Relaxed structures: P42/mnm FeF2(101) on P63/mmc BaNiO3(10-10)

1 cell of FeF2(101) on 1 of BaNiO3(10-10), with [010] along [0001]; the film is strained by +3.1% and −1.4% in the plane and −1.0% along its normal. The learned potential PET-MAD placed the film on the substrate, for up to three pairs of terminations. DFT then relaxed up to 6 Å on each side of the interface, with the rest of the substrate held and the rest of the film rigid, and the same atoms of each slab alone.

The interface (10 Ba, 36 F, 18 Fe, 10 Ni and 30 O atoms), relaxed in r2SCAN+rVV10:
104
Lattice="4.7635 0 0 0 5.6156 0 0 0 60.48" pbc="T T F"
O 3.574 0.001 6.937
Ba 3.57 2.812 6.946
O 1.194 1.274 7.667
O 1.194 4.341 7.668
Ni 0.009 0.002 8.349
Ni 2.378 0.001 8.349
O 3.577 1.259 9.08
O 3.576 4.358 9.08
O 1.195 0.002 9.817
Ba 1.188 2.808 10.057
Ba 3.573 0 11.653
O 3.573 2.808 11.832
O 1.191 1.559 12.553
O 1.191 4.057 12.553
Ni 0 2.808 13.274
Ni 2.382 2.808 13.274
O 3.573 1.559 13.995
O 3.573 4.057 13.995
O 1.191 2.808 14.716
Ba 1.191 0 14.895
Ba 3.573 2.808 16.517
O 3.573 0 16.695
O 1.191 1.249 17.416
O 1.191 4.367 17.416
Ni 0 0 18.138
Ni 2.382 0 18.138
O 3.573 1.249 18.859
O 3.573 4.367 18.859
O 1.191 0 19.58
Ba 1.191 2.808 19.759
Ba 3.573 0 21.38
O 3.573 2.808 21.559
O 1.191 1.559 22.28
O 1.191 4.057 22.28
Ni 0 2.808 23.001
Ni 2.382 2.808 23.001
O 3.573 1.559 23.722
O 3.573 4.057 23.722
O 1.191 2.808 24.443
Ba 1.206 0.007 24.65
Ba 3.592 2.818 26.215
O 3.706 0.036 26.431
O 1.274 1.266 27.205
O 1.272 4.393 27.172
Ni 0.06 0.011 27.902
Ni 2.467 0.012 27.921
O 3.662 4.341 28.525
O 3.655 1.269 28.604
Ba 1.192 2.825 29.245
O 1.198 5.596 29.478
F 2.966 4.27 31.113
F 2.418 1.683 31.326
Fe 1.529 5.57 31.337
Fe 3.865 2.782 31.949
F 0.67 3.859 32.333
F 0.09 0.985 32.436
F 2.438 5.323 33.546
F 3.051 2.503 33.781
Fe 3.921 0.716 34.35
Fe 1.544 3.628 34.347
F 0.581 1.878 35.145
F 0.093 4.661 35.159
F 2.891 0.503 36.216
F 2.501 3.306 36.216
Fe 1.504 1.686 37.038
Fe 3.886 4.495 37.036
F 0.507 0.065 37.861
F 0.122 2.879 37.859
F 2.501 1.385 38.89
F 2.891 4.197 38.891
Fe 3.886 2.574 39.711
Fe 1.504 5.381 39.712
F 0.122 0.958 40.534
F 0.507 3.76 40.535
F 2.891 2.276 41.565
F 2.501 5.079 41.565
Fe 3.886 0.653 42.385
Fe 1.504 3.459 42.387
F 0.507 1.838 43.21
F 0.122 4.652 43.209
F 2.891 0.354 44.24
F 2.501 3.158 44.24
Fe 1.504 1.538 45.062
Fe 3.886 4.347 45.06
F 0.122 2.731 45.883
F 0.507 5.533 45.885
F 2.501 1.237 46.914
F 2.891 4.049 46.914
Fe 3.886 2.426 47.735
Fe 1.504 5.232 47.736
F 0.122 0.809 48.558
F 0.507 3.611 48.559
F 2.929 2.302 49.535
F 2.463 5.108 49.536
Fe 3.853 0.696 50.337
Fe 1.539 3.502 50.339
F 0.553 1.883 51.036
F 0.077 4.694 51.034
F 2.93 0.548 52.189
F 2.467 3.356 52.191
Fe 1.363 1.689 52.859
Fe 4.036 4.497 52.857
F 0.525 0.148 53.64
F 0.107 2.955 53.64

The strained slab of P42/mnm FeF2(101) alone (36 F and 18 Fe atoms), relaxed in r2SCAN+rVV10:
54
Lattice="4.7635 0 0 0 5.6156 0 0 0 35.84" pbc="T T F"
F 2.476 1.621 6.498
F 2.852 4.431 6.495
Fe 1.589 0.02 7.276
Fe 3.738 2.829 7.276
F 0.071 1.069 7.993
F 0.491 3.876 7.996
F 2.893 2.552 9.154
F 2.435 5.359 9.155
Fe 3.879 0.88 9.892
Fe 1.45 3.687 9.893
F 0.497 2.026 10.711
F 0.069 4.835 10.71
F 2.86 0.746 11.749
F 2.469 3.55 11.749
Fe 1.472 1.93 12.571
Fe 3.854 4.739 12.569
F 0.476 0.309 13.394
F 0.09 3.123 13.392
F 2.469 1.629 14.423
F 2.86 4.441 14.424
Fe 1.472 0.009 15.245
Fe 3.854 2.818 15.243
F 0.09 1.201 16.067
F 0.476 4.003 16.068
F 2.86 2.519 17.098
F 2.469 5.323 17.098
Fe 3.854 0.896 17.918
Fe 1.472 3.703 17.92
F 0.476 2.082 18.743
F 0.09 4.896 18.742
F 2.86 0.598 19.773
F 2.469 3.401 19.773
Fe 1.472 1.782 20.595
Fe 3.854 4.591 20.593
F 0.476 0.161 21.418
F 0.09 2.974 21.416
F 2.469 1.48 22.447
F 2.86 4.292 22.447
Fe 3.854 2.669 23.267
Fe 1.472 5.476 23.269
F 0.09 1.053 24.091
F 0.476 3.855 24.092
F 2.898 2.546 25.068
F 2.432 5.352 25.069
Fe 3.821 0.94 25.87
Fe 1.508 3.746 25.872
F 0.522 2.126 26.569
F 0.046 4.938 26.567
F 2.898 0.792 27.722
F 2.436 3.6 27.724
Fe 1.331 1.933 28.392
Fe 4.005 4.741 28.39
F 0.494 0.392 29.172
F 0.076 3.199 29.173
